Relaxed point defects in Se3Cd4S5Mg4 (P-4m2)

Each is one defect in a periodic cell, named by the atoms that it adds and removes. Nearby atoms may have rearranged, and its site needn't be the most stable one. Unless it was free, the lattice is the bulk crystal's, which may come from another functional.

One Cd vacancy (Cd63Mg64S80Se48, charge -2), relaxed in r2SCAN:
255
Lattice="16.6466 0 0 0 16.6466 0 0 0 23.2825" pbc="T T T"
Se 4.132 0.022 0.011
Se 8.323 0.004 0
Se 12.513 0.022 0.011
Se 4.13 4.138 0.011
Se 12.514 4.138 0.011
Se 8.322 4.157 0
Se -0.001 8.28 0.029
Se 4.157 8.316 0.004
Se 8.323 8.322 -0.001
Se 12.489 8.316 0.004
Se -0.001 12.523 0.028
Se 4.157 12.491 0.004
Se 8.323 12.486 -0.001
Se 12.488 12.491 0.004
Se 16.644 3.886 0.149
Se -0.001 0.273 0.152
Cd -0.001 6.057 1.541
Cd -0.001 14.744 1.539
Cd 8.324 2.081 1.647
Cd 4.127 6.21 1.626
Cd 8.322 6.231 1.627
Cd 12.518 6.21 1.626
Cd -0.001 10.401 1.605
Cd 4.15 10.404 1.621
Cd 8.323 10.404 1.624
Cd 12.495 10.403 1.621
Cd 4.127 14.597 1.627
Cd 8.322 14.576 1.627
Cd 12.517 14.596 1.626
Cd 3.965 2.08 1.718
Cd 12.683 2.079 1.718
Se 1.798 2.08 3.109
Se 14.849 2.081 3.109
Se 6.2 2.08 3.212
Se 10.448 2.08 3.212
Se 2.057 6.214 3.24
Se 6.235 6.238 3.242
Se 10.409 6.238 3.242
Se 14.588 6.214 3.24
Se 2.077 10.404 3.248
Se 6.241 10.404 3.247
Se 10.405 10.404 3.247
Se 14.569 10.403 3.248
Se 2.056 14.594 3.24
Se 6.235 14.569 3.242
Se 10.409 14.569 3.242
Se 14.588 14.593 3.24
Cd 2.074 0.133 4.779
Cd 14.573 0.133 4.778
Cd 2.074 4.027 4.779
Cd 14.573 4.027 4.779
Cd 2.072 8.291 4.837
Cd 14.574 8.29 4.837
Cd 2.072 12.517 4.837
Cd 14.574 12.517 4.837
Cd 6.228 0.023 4.851
Cd 10.419 0.023 4.851
Cd 6.227 4.138 4.851
Cd 10.419 4.138 4.851
Cd 6.238 8.312 4.861
Cd 10.408 8.312 4.861
Cd 6.238 12.495 4.861
Cd 10.408 12.495 4.861
S 0 0.001 6.337
S 4.148 0.005 6.334
S 8.323 0.004 6.337
S 12.498 0.005 6.333
S 0 4.161 6.337
S 4.148 4.156 6.334
S 8.323 4.158 6.337
S 12.498 4.156 6.334
S 4.156 8.323 6.35
S 12.489 8.323 6.35
S 4.157 12.485 6.35
S 12.489 12.485 6.35
S 0 8.324 6.352
S 8.323 8.323 6.355
S 0 12.484 6.352
S 8.323 12.485 6.355
Mg 0 2.081 7.622
Mg 4.155 2.081 7.638
Mg 8.323 2.081 7.648
Mg 12.492 2.08 7.638
Mg 0 6.221 7.629
Mg 4.15 6.228 7.638
Mg 8.323 6.232 7.65
Mg 12.496 6.228 7.638
Mg 0 10.404 7.647
Mg 0 14.587 7.629
Mg 4.15 14.58 7.638
Mg 8.323 14.576 7.65
Mg 12.496 14.58 7.638
Mg 4.156 10.404 7.651
Mg 8.323 10.404 7.659
Mg 12.49 10.404 7.651
S 2.079 2.081 8.984
S 6.241 2.081 8.981
S 10.406 2.081 8.981
S 14.567 2.081 8.984
S 2.077 6.243 8.985
S 6.238 6.239 8.979
S 10.409 6.239 8.979
S 14.569 6.243 8.985
S 2.079 10.404 8.99
S 6.24 10.404 8.989
S 10.406 10.404 8.989
S 14.567 10.404 8.99
S 2.077 14.565 8.985
S 6.238 14.569 8.979
S 10.409 14.569 8.979
S 14.569 14.565 8.985
Mg 2.077 0.003 10.298
Mg 6.239 0.003 10.302
Mg 10.407 0.003 10.302
Mg 14.569 0.003 10.298
Mg 2.077 4.159 10.299
Mg 6.239 4.159 10.302
Mg 10.407 4.159 10.302
Mg 14.569 4.159 10.298
Mg 2.079 8.319 10.304
Mg 6.24 8.317 10.303
Mg 10.406 8.317 10.303
Mg 14.567 8.319 10.304
Mg 2.079 12.49 10.304
Mg 6.24 12.491 10.303
Mg 10.406 12.491 10.303
Mg 14.567 12.489 10.304
S 0 0.001 11.639
S 4.161 0.001 11.635
S 8.323 0.001 11.633
S 12.486 0.001 11.635
S 0 4.161 11.639
S 4.161 4.161 11.635
S 8.323 4.161 11.633
S 12.486 4.161 11.635
S 0 8.323 11.641
S 4.162 8.322 11.639
S 8.323 8.321 11.636
S 12.484 8.322 11.639
S 0 12.486 11.641
S 4.162 12.487 11.639
S 8.323 12.488 11.636
S 12.484 12.487 11.639
Mg 0 2.081 12.966
Mg 4.159 2.081 12.965
Mg 8.323 2.081 12.964
Mg 12.487 2.081 12.965
Mg 0 6.239 12.966
Mg 4.159 6.238 12.965
Mg 8.323 6.238 12.965
Mg 12.487 6.238 12.965
Mg 0 10.405 12.966
Mg 4.161 10.405 12.964
Mg 8.323 10.404 12.963
Mg 12.486 10.405 12.964
Mg 0 14.569 12.966
Mg 4.159 14.57 12.965
Mg 8.323 14.57 12.966
Mg 12.487 14.57 12.965
S 2.081 2.081 14.291
S 6.242 2.081 14.289
S 10.403 2.081 14.288
S 14.565 2.081 14.291
S 2.081 6.241 14.293
S 6.242 6.24 14.29
S 10.404 6.24 14.29
S 14.565 6.241 14.293
S 2.082 10.405 14.293
S 6.243 10.404 14.292
S 10.403 10.404 14.292
S 14.564 10.405 14.293
S 2.081 14.568 14.293
S 6.242 14.568 14.291
S 10.404 14.568 14.291
S 14.565 14.568 14.293
Mg 2.076 0.004 15.632
Mg 6.239 0.004 15.628
Mg 10.407 0.004 15.628
Mg 14.569 0.004 15.632
Mg 2.076 4.159 15.632
Mg 6.239 4.158 15.628
Mg 10.407 4.158 15.628
Mg 14.569 4.159 15.632
Mg 2.079 8.321 15.625
Mg 6.239 8.32 15.624
Mg 10.406 8.32 15.624
Mg 14.567 8.321 15.625
Mg 2.079 12.488 15.626
Mg 6.239 12.488 15.624
Mg 10.407 12.488 15.624
Mg 14.567 12.488 15.626
S 0 0.006 16.941
S 4.161 0.004 16.934
S 8.323 0.002 16.932
S 12.485 0.004 16.934
S -0.001 4.157 16.94
S 4.161 4.159 16.934
S 8.323 4.16 16.931
S 12.484 4.159 16.934
S 0 8.322 16.934
S 4.161 8.319 16.935
S 8.323 8.319 16.931
S 12.485 8.319 16.935
S 0 12.488 16.935
S 4.161 12.49 16.936
S 8.323 12.489 16.931
S 12.486 12.49 16.936
Cd 8.322 2.081 18.44
Cd -0.001 6.238 18.441
Cd 4.146 6.233 18.44
Cd 8.323 6.236 18.434
Cd 12.499 6.233 18.44
Cd -0.001 10.405 18.428
Cd 4.151 10.404 18.426
Cd 8.323 10.404 18.419
Cd 12.495 10.405 18.426
Cd -0.001 14.572 18.443
Cd 4.146 14.576 18.441
Cd 8.323 14.572 18.434
Cd 12.5 14.576 18.441
Cd -0.001 2.082 18.475
Cd 4.128 2.081 18.455
Cd 12.516 2.081 18.455
Se 6.24 2.081 20.043
Se 10.405 2.081 20.043
Se 6.24 6.232 20.045
Se 10.405 6.232 20.045
Se 6.241 10.404 20.036
Se 10.404 10.404 20.036
Se 6.241 14.575 20.045
Se 10.405 14.575 20.045
Se 2.073 2.082 20.08
Se 14.572 2.082 20.08
Se 2.074 6.221 20.059
Se 14.571 6.222 20.059
Se 2.078 10.405 20.05
Se 14.568 10.405 20.05
Se 2.074 14.59 20.061
Se 14.571 14.59 20.061
Cd 6.207 0.012 21.697
Cd 10.438 0.012 21.697
Cd 6.206 4.149 21.698
Cd 10.438 4.149 21.698
Cd 2.059 8.309 21.674
Cd 6.232 8.317 21.665
Cd 10.413 8.317 21.665
Cd 14.587 8.309 21.674
Cd 2.059 12.502 21.673
Cd 6.232 12.491 21.666
Cd 10.413 12.491 21.665
Cd 14.586 12.502 21.673
Cd 1.94 0.001 21.764
Cd 14.705 0.001 21.764
Cd 1.939 4.165 21.763
Cd 14.703 4.165 21.762
